Relaxed structures: Au3Zn with Fe on 7 of 24 Au sites and Ga on 2 of 8 Zn sites

The cell and atoms relaxed within their starting symmetry. The learned potential PET-MAD chose the sites of any additives.

The crystal (Au17Fe7Ga2Zn6), relaxed in r2SCAN:
{"group": "C2", "cell": {"a": 8.0, "b": 30.915, "c": 5.659, "beta": 134.91}, "sites": [["Au", "2a", 0, 0.4445, 0], ["Au", "2a", 0, 0.9444, 0], ["Au", "2b", 0, 0.3069, 0.5], ["Au", "2b", 0, 0.6789, 0.5], ["Au", "2b", 0, 0.8054, 0.5], ["Au", "4c", 0.1874, 0.2412, 0.9887], ["Au", "4c", 0.1993, 0.7411, 0.3863], ["Au", "4c", 0.2494, 0.8759, 0.9995], ["Au", "4c", 0.2496, 0.0113, 0], ["Au", "4c", 0.2498, 0.511, 0.4993], ["Au", "4c", 0.2499, 0.3763, 0.4995], ["Fe", "2a", 0, 0.0743, 0], ["Fe", "2a", 0, 0.5743, 0], ["Fe", "2b", 0, 0.1711, 0.5], ["Fe", "4c", 0.2475, 0.1219, 0.9973], ["Fe", "4c", 0.2497, 0.122, 0.5023], ["Ga", "2b", 0, 0.0716, 0.5], ["Ga", "2b", 0, 0.5715, 0.5], ["Zn", "2a", 0, 0.1729, 0], ["Zn", "2a", 0, 0.3141, 0], ["Zn", "2a", 0, 0.6729, 0], ["Zn", "2a", 0, 0.814, 0], ["Zn", "2b", 0, 0.4413, 0.5], ["Zn", "2b", 0, 0.9408, 0.5]]}
